Relaxed surfaces of Tm2Pd3In (P-3m1)

Miller indices refer to the conventional cell with roughly a = 4.8 Å, c = 11.7 Å. A slab's termination, or an adsorbate's site, needn't be the most stable one. Unless it was free, the lattice is the bulk crystal's, which may come from another functional.

A (11-20) slab (8 In, 24 Pd and 16 Tm atoms), relaxed in r2SCAN:
48
Lattice="8.2992 0 0 0 11.5803 0 0 0 22.4874" pbc="T T F"
Tm 0 0 7.54
Tm 2.827 2.093 7.61
In 5.578 3.817 7.623
In 2.721 7.763 7.623
Tm 5.472 9.487 7.61
Tm 0 5.79 7.656
Pd 8.269 2.842 7.82
Pd 2.899 4.964 7.847
Pd 5.4 6.616 7.847
Pd 0.03 8.739 7.82
Pd 5.562 0.931 7.877
Pd 2.737 10.649 7.877
Pd 1.354 0.947 9.873
Pd 6.945 10.633 9.873
Pd 4.075 2.871 9.984
In 1.388 3.84 10.015
Pd 6.974 4.934 9.961
Pd 1.325 6.646 9.961
In 6.911 7.741 10.015
Pd 4.224 8.71 9.984
Tm 4.15 0 10.085
Tm 6.893 2.054 10.066
Tm 4.15 5.79 10.121
Tm 1.406 9.526 10.066
Tm 0 0 12.402
Tm 2.744 2.054 12.421
Tm 0 5.79 12.366
Tm 5.556 9.526 12.421
Pd 8.224 2.871 12.503
In 5.538 3.84 12.473
Pd 2.825 4.934 12.527
Pd 5.475 6.646 12.527
In 2.762 7.741 12.473
Pd 0.075 8.71 12.503
Pd 5.504 0.947 12.614
Pd 2.796 10.633 12.614
Pd 1.413 0.931 14.61
Pd 7.049 4.964 14.64
Pd 1.25 6.616 14.64
Pd 6.887 10.649 14.61
Pd 4.12 2.842 14.668
Pd 4.18 8.739 14.668
Tm 4.15 5.79 14.832
Tm 4.15 0 14.947
Tm 6.976 2.093 14.877
In 1.429 3.817 14.864
In 6.87 7.763 14.864
Tm 1.323 9.487 14.877

A (11-20) slab with H added as an adsorbate (1 H, 8 In, 24 Pd and 16 Tm atoms), relaxed in r2SCAN with the first 24 atoms held:
49
Lattice="8.2992 0 0 0 11.5803 0 0 0 22.4874" pbc="T T F"
Tm 0 0 6.29
Tm 2.827 2.093 6.36
In 5.578 3.817 6.373
Tm 0 5.79 6.406
In 2.721 7.763 6.373
Tm 5.472 9.487 6.36
Pd 5.562 0.931 6.627
Pd 8.269 2.842 6.57
Pd 2.899 4.964 6.597
Pd 5.4 6.616 6.597
Pd 0.03 8.739 6.57
Pd 2.737 10.649 6.627
Pd 1.354 0.947 8.623
Pd 6.945 10.633 8.623
Pd 4.075 2.871 8.734
Pd 6.974 4.934 8.711
Pd 1.325 6.646 8.711
Pd 4.224 8.71 8.734
Tm 4.15 0 8.835
Tm 6.893 2.054 8.816
In 1.388 3.84 8.765
In 6.911 7.741 8.765
Tm 1.406 9.526 8.816
Tm 4.15 5.79 8.871
Tm 8.288 0.007 11.143
Tm 8.262 5.814 11.113
Tm 2.723 2.061 11.164
Pd 8.191 2.888 11.241
In 5.503 3.848 11.237
In 2.739 7.752 11.234
Pd 0.073 8.735 11.241
Tm 5.544 9.514 11.174
Pd 2.786 4.946 11.271
Pd 2.78 10.631 11.343
Pd 5.48 0.94 11.353
Pd 5.39 6.655 11.383
Pd 1.394 0.963 13.343
Pd 6.89 10.668 13.344
Pd 4.06 2.8 13.43
Pd 7.02 4.97 13.388
Pd 1.21 6.62 13.378
Pd 4.175 8.649 13.495
Tm 6.936 2.092 13.618
In 1.378 3.826 13.6
Tm 4.109 5.74 13.613
In 6.874 7.778 13.622
Tm 1.313 9.506 13.655
Tm 4.119 11.527 13.709
H 3.318 9.641 14.742

A (11-20) slab with H added as an adsorbate (1 H, 8 In, 24 Pd and 16 Tm atoms), relaxed in r2SCAN with the first 24 atoms held:
49
Lattice="8.2992 0 0 0 11.5803 0 0 0 22.4874" pbc="T T F"
Tm 0 0 6.29
Tm 2.827 2.093 6.36
In 5.578 3.817 6.373
Tm 0 5.79 6.406
In 2.721 7.763 6.373
Tm 5.472 9.487 6.36
Pd 5.562 0.931 6.627
Pd 8.269 2.842 6.57
Pd 2.899 4.964 6.597
Pd 5.4 6.616 6.597
Pd 0.03 8.739 6.57
Pd 2.737 10.649 6.627
Pd 1.354 0.947 8.623
Pd 6.945 10.633 8.623
Pd 4.075 2.871 8.734
Pd 6.974 4.934 8.711
Pd 1.325 6.646 8.711
Pd 4.224 8.71 8.734
Tm 4.15 0 8.835
Tm 6.893 2.054 8.816
In 1.388 3.84 8.765
In 6.911 7.741 8.765
Tm 1.406 9.526 8.816
Tm 4.15 5.79 8.871
Tm 0.001 5.792 11.11
Tm 0.001 0.001 11.18
Tm 2.76 2.073 11.153
In 5.534 3.836 11.235
In 2.766 7.745 11.234
Tm 5.542 9.508 11.152
Pd 8.226 2.857 11.259
Pd 2.831 4.951 11.284
Pd 5.47 6.631 11.284
Pd 0.076 8.726 11.262
Pd 5.522 0.94 11.369
Pd 2.779 10.641 11.369
Pd 1.468 0.984 13.395
Pd 4.091 2.827 13.433
Pd 7.053 4.97 13.391
Pd 1.248 6.611 13.391
Pd 4.21 8.751 13.433
Pd 6.835 10.595 13.394
Tm 6.951 2.122 13.623
In 1.42 3.831 13.606
Tm 4.151 5.79 13.593
In 6.882 7.749 13.606
Tm 1.351 9.46 13.623
Tm 4.151 -0.001 13.694
H 8.292 0.014 13.889

A (11-20) slab with S added as an adsorbate (8 In, 24 Pd, 1 S and 16 Tm atoms), relaxed in r2SCAN with the first 24 atoms held:
49
Lattice="8.2992 0 0 0 11.5803 0 0 0 22.4874" pbc="T T F"
Tm 0 0 6.29
Tm 2.827 2.093 6.36
In 5.578 3.817 6.373
Tm 0 5.79 6.406
In 2.721 7.763 6.373
Tm 5.472 9.487 6.36
Pd 5.562 0.931 6.627
Pd 8.269 2.842 6.57
Pd 2.899 4.964 6.597
Pd 5.4 6.616 6.597
Pd 0.03 8.739 6.57
Pd 2.737 10.649 6.627
Pd 1.354 0.947 8.623
Pd 6.945 10.633 8.623
Pd 4.075 2.871 8.734
Pd 6.974 4.934 8.711
Pd 1.325 6.646 8.711
Pd 4.224 8.71 8.734
Tm 4.15 0 8.835
Tm 6.893 2.054 8.816
In 1.388 3.84 8.765
In 6.911 7.741 8.765
Tm 1.406 9.526 8.816
Tm 4.15 5.79 8.871
Tm 8.269 5.794 11.105
Tm 8.289 11.571 11.137
Tm 2.735 2.048 11.161
Pd 8.197 2.871 11.232
In 5.513 3.844 11.224
In 2.734 7.74 11.235
Pd 0.068 8.714 11.2
Tm 5.533 9.512 11.187
Pd 5.488 0.944 11.336
Pd 2.794 4.924 11.266
Pd 5.401 6.652 11.383
Pd 2.787 10.632 11.36
Pd 1.384 0.993 13.309
Pd 1.222 6.593 13.348
Pd 6.898 10.681 13.323
Pd 4.073 2.791 13.427
Pd 7.03 4.932 13.385
Pd 4.264 8.439 13.464
Tm 6.938 2.085 13.612
In 1.387 3.815 13.599
Tm 4.135 5.674 13.626
In 6.933 7.74 13.589
Tm 1.326 9.507 13.719
Tm 4.11 11.528 13.808
S 3.289 9.642 15.365

A (11-20) slab with S added as an adsorbate (8 In, 24 Pd, 1 S and 16 Tm atoms), relaxed in r2SCAN with the first 24 atoms held:
49
Lattice="8.2992 0 0 0 11.5803 0 0 0 22.4874" pbc="T T F"
Tm 0 0 6.29
Tm 2.827 2.093 6.36
In 5.578 3.817 6.373
Tm 0 5.79 6.406
In 2.721 7.763 6.373
Tm 5.472 9.487 6.36
Pd 5.562 0.931 6.627
Pd 8.269 2.842 6.57
Pd 2.899 4.964 6.597
Pd 5.4 6.616 6.597
Pd 0.03 8.739 6.57
Pd 2.737 10.649 6.627
Pd 1.354 0.947 8.623
Pd 6.945 10.633 8.623
Pd 4.075 2.871 8.734
Pd 6.974 4.934 8.711
Pd 1.325 6.646 8.711
Pd 4.224 8.71 8.734
Tm 4.15 0 8.835
Tm 6.893 2.054 8.816
In 1.388 3.84 8.765
In 6.911 7.741 8.765
Tm 1.406 9.526 8.816
Tm 4.15 5.79 8.871
Tm 2.779 2.086 11.124
Tm 0 5.79 11.112
Tm 5.52 9.494 11.124
Tm 0 0 11.207
In 5.565 3.818 11.245
Pd 2.835 4.965 11.248
Pd 5.465 6.615 11.248
In 2.734 7.763 11.245
Pd 8.233 2.831 11.315
Pd 0.067 8.749 11.315
Pd 5.557 0.939 11.386
Pd 2.742 10.642 11.386
Pd 1.635 1.107 13.41
Pd 4.12 2.845 13.415
Pd 7.055 4.941 13.387
Pd 1.244 6.639 13.387
Pd 4.179 8.735 13.415
Pd 6.664 10.474 13.41
In 1.443 3.881 13.587
Tm 4.15 5.79 13.575
In 6.856 7.699 13.587
Tm 4.15 0 13.676
Tm 7.008 2.057 13.731
Tm 1.291 9.524 13.731
S 0 0 14.873

A (11-20) slab (6 In, 18 Pd and 12 Tm atoms), relaxed in RPBE:
36
Lattice="8.4707 0 0 0 11.8047 0 0 0 20.1905" pbc="T T F"
Tm 0 0 7.64
Tm 2.881 2.115 7.646
In 5.678 3.916 7.614
In 2.793 7.888 7.614
Tm 5.59 9.69 7.646
Tm 0 5.902 7.673
Pd 5.715 0.955 7.836
Pd 0.007 2.895 7.783
Pd 2.918 5.025 7.8
Pd 5.553 6.78 7.8
Pd 8.463 8.91 7.783
Pd 2.755 10.849 7.836
Tm 4.235 0 10.095
Pd 1.387 0.952 10.095
Tm 7.022 2.119 10.095
Pd 4.104 2.917 10.095
In 1.419 3.899 10.095
Pd 7.162 5.085 10.095
Tm 4.235 5.902 10.095
Pd 1.308 6.72 10.095
In 7.052 7.906 10.095
Pd 4.367 8.887 10.095
Tm 1.449 9.686 10.095
Pd 7.083 10.853 10.095
Pd 5.715 0.955 12.354
Pd 0.007 2.895 12.408
Pd 2.918 5.025 12.39
Pd 5.553 6.78 12.39
Pd 8.463 8.91 12.408
Pd 2.755 10.849 12.354
Tm 2.881 2.115 12.545
Tm 0 5.902 12.518
Tm 5.59 9.69 12.545
Tm 0 0 12.55
In 5.678 3.916 12.576
In 2.793 7.888 12.576

A (11-20) slab with H added as an adsorbate (1 H, 6 In, 18 Pd and 12 Tm atoms), relaxed in RPBE with the first 24 atoms held:
37
Lattice="8.4707 0 0 0 11.8047 0 0 0 20.1905" pbc="T T F"
Tm 0 0 6.39
Tm 2.881 2.115 6.396
In 5.678 3.916 6.364
Tm 0 5.902 6.423
In 2.793 7.888 6.364
Tm 5.59 9.69 6.396
Pd 0.007 2.895 6.533
Pd 8.463 8.91 6.533
Pd 5.715 0.955 6.586
Pd 2.918 5.025 6.55
Pd 5.553 6.78 6.55
Pd 2.755 10.849 6.586
Tm 4.235 0 8.845
Pd 1.387 0.952 8.845
Tm 7.022 2.119 8.845
Pd 4.104 2.917 8.845
In 1.419 3.899 8.845
Pd 7.162 5.085 8.845
Tm 4.235 5.902 8.845
Pd 1.308 6.72 8.845
In 7.052 7.906 8.845
Pd 4.367 8.887 8.845
Tm 1.449 9.686 8.845
Pd 7.083 10.853 8.845
Pd 5.698 0.986 11.086
Pd 2.92 5.007 11.136
Pd 5.54 6.777 11.119
Pd 2.781 10.856 11.093
Pd 8.456 2.865 11.161
Tm 2.86 2.105 11.3
In 5.67 3.916 11.327
Tm 0.015 5.879 11.26
In 2.816 7.888 11.33
Pd 0.092 8.815 11.255
Tm 5.622 9.697 11.306
Tm 8.453 11.768 11.317
H 7.62 9.892 12.385

A (11-20) slab with H added as an adsorbate (1 H, 6 In, 18 Pd and 12 Tm atoms), relaxed in RPBE with the first 24 atoms held:
37
Lattice="8.4707 0 0 0 11.8047 0 0 0 20.1905" pbc="T T F"
Tm 0 0 6.39
Tm 2.881 2.115 6.396
In 5.678 3.916 6.364
Tm 0 5.902 6.423
In 2.793 7.888 6.364
Tm 5.59 9.69 6.396
Pd 0.007 2.895 6.533
Pd 8.463 8.91 6.533
Pd 5.715 0.955 6.586
Pd 2.918 5.025 6.55
Pd 5.553 6.78 6.55
Pd 2.755 10.849 6.586
Tm 4.235 0 8.845
Pd 1.387 0.952 8.845
Tm 7.022 2.119 8.845
Pd 4.104 2.917 8.845
In 1.419 3.899 8.845
Pd 7.162 5.085 8.845
Tm 4.235 5.902 8.845
Pd 1.308 6.72 8.845
In 7.052 7.906 8.845
Pd 4.367 8.887 8.845
Tm 1.449 9.686 8.845
Pd 7.083 10.853 8.845
Pd 5.724 0.973 11.105
Pd 8.457 8.927 11.15
Pd 2.758 10.849 11.098
Pd 0.043 2.929 11.203
Pd 5.514 6.771 11.153
Tm 8.467 0.012 11.301
Tm 2.899 2.116 11.304
In 5.691 3.925 11.317
Pd 2.915 5.038 11.259
Tm 8.465 5.937 11.275
In 2.784 7.899 11.318
Tm 5.593 9.691 11.302
H 1.48 4.034 11.946

A (11-20) slab with H added as an adsorbate (1 H, 6 In, 18 Pd and 12 Tm atoms), relaxed in RPBE with the first 24 atoms held:
37
Lattice="8.4707 0 0 0 11.8047 0 0 0 20.1905" pbc="T T F"
Tm 0 0 6.39
Tm 2.881 2.115 6.396
In 5.678 3.916 6.364
Tm 0 5.902 6.423
In 2.793 7.888 6.364
Tm 5.59 9.69 6.396
Pd 0.007 2.895 6.533
Pd 8.463 8.91 6.533
Pd 5.715 0.955 6.586
Pd 2.918 5.025 6.55
Pd 5.553 6.78 6.55
Pd 2.755 10.849 6.586
Tm 4.235 0 8.845
Pd 1.387 0.952 8.845
Tm 7.022 2.119 8.845
Pd 4.104 2.917 8.845
In 1.419 3.899 8.845
Pd 7.162 5.085 8.845
Tm 4.235 5.902 8.845
Pd 1.308 6.72 8.845
In 7.052 7.906 8.845
Pd 4.367 8.887 8.845
Tm 1.449 9.686 8.845
Pd 7.083 10.853 8.845
Pd 5.756 1.034 11.132
Pd 2.914 5.02 11.139
Pd 5.556 6.785 11.139
Pd 2.715 10.77 11.132
Pd 8.433 2.878 11.173
Pd 0.037 8.927 11.173
Tm 0 0 11.306
Tm 2.841 2.135 11.271
In 5.666 3.943 11.323
Tm 0 5.902 11.263
In 2.804 7.862 11.323
Tm 5.63 9.67 11.271
H 4.235 0 11.413
